Relaxed structures from a DFT study of a free-standing 1.31 nm diameter [100] nanowire of Ag (Fm-3m); 32 atoms per repeat

They can include metastable forms, forms that only their symmetry keeps from distorting, and reference structures, such as a clean host or a free molecule. Many lattices were held, and may come from another functional.

A wire (32 Ag atoms), relaxed in PBEsol:
32
Lattice="4.1051 0 0 0 23 0 0 -11.5 19.9186" pbc="T F F"
Ag 0 4.313 4.407
Ag 0 7.187 4.407
Ag 2.053 5.75 5.645
Ag 2.053 2.909 5.744
Ag 2.053 8.591 5.744
Ag 0 1.535 7.118
Ag 0 4.344 7.141
Ag 0 7.156 7.141
Ag 0 9.965 7.118
Ag 2.053 0.198 8.523
Ag 2.053 5.75 8.537
Ag 2.053 11.302 8.523
Ag 2.053 2.932 8.553
Ag 2.053 8.568 8.553
Ag 0 1.435 9.959
Ag 0 4.327 9.959
Ag 0 7.173 9.959
Ag 0 10.065 9.959
Ag 2.053 0.198 11.396
Ag 2.053 2.932 11.366
Ag 2.053 5.75 11.382
Ag 2.053 8.568 11.366
Ag 2.053 11.302 11.396
Ag 0 1.535 12.801
Ag 0 4.344 12.777
Ag 0 7.156 12.777
Ag 0 9.965 12.801
Ag 2.053 2.909 14.175
Ag 2.053 8.591 14.175
Ag 2.053 5.75 14.274
Ag 0 4.313 15.511
Ag 0 7.187 15.511

A wire (32 Ag atoms), relaxed in r2SCAN:
32
Lattice="4.1051 0 0 0 23 0 0 -11.5 19.9186" pbc="T F F"
Ag 0 4.293 4.301
Ag 0 7.208 4.301
Ag 2.053 5.75 5.561
Ag 2.053 2.846 5.652
Ag 2.053 8.654 5.653
Ag 0 1.442 7.055
Ag 0 4.313 7.087
Ag 0 7.186 7.087
Ag 0 10.058 7.055
Ag 2.053 0.093 8.502
Ag 2.053 2.878 8.523
Ag 2.053 5.75 8.508
Ag 2.053 8.622 8.523
Ag 2.053 11.407 8.502
Ag 0 1.352 9.959
Ag 0 4.298 9.959
Ag 0 7.202 9.959
Ag 0 10.148 9.959
Ag 2.053 0.093 11.416
Ag 2.053 2.878 11.395
Ag 2.053 5.75 11.411
Ag 2.053 8.622 11.396
Ag 2.053 11.407 11.416
Ag 0 4.314 12.832
Ag 0 7.187 12.832
Ag 0 1.442 12.863
Ag 0 10.058 12.864
Ag 2.053 2.846 14.266
Ag 2.053 8.654 14.266
Ag 2.053 5.75 14.358
Ag 0 4.292 15.617
Ag 0 7.207 15.617
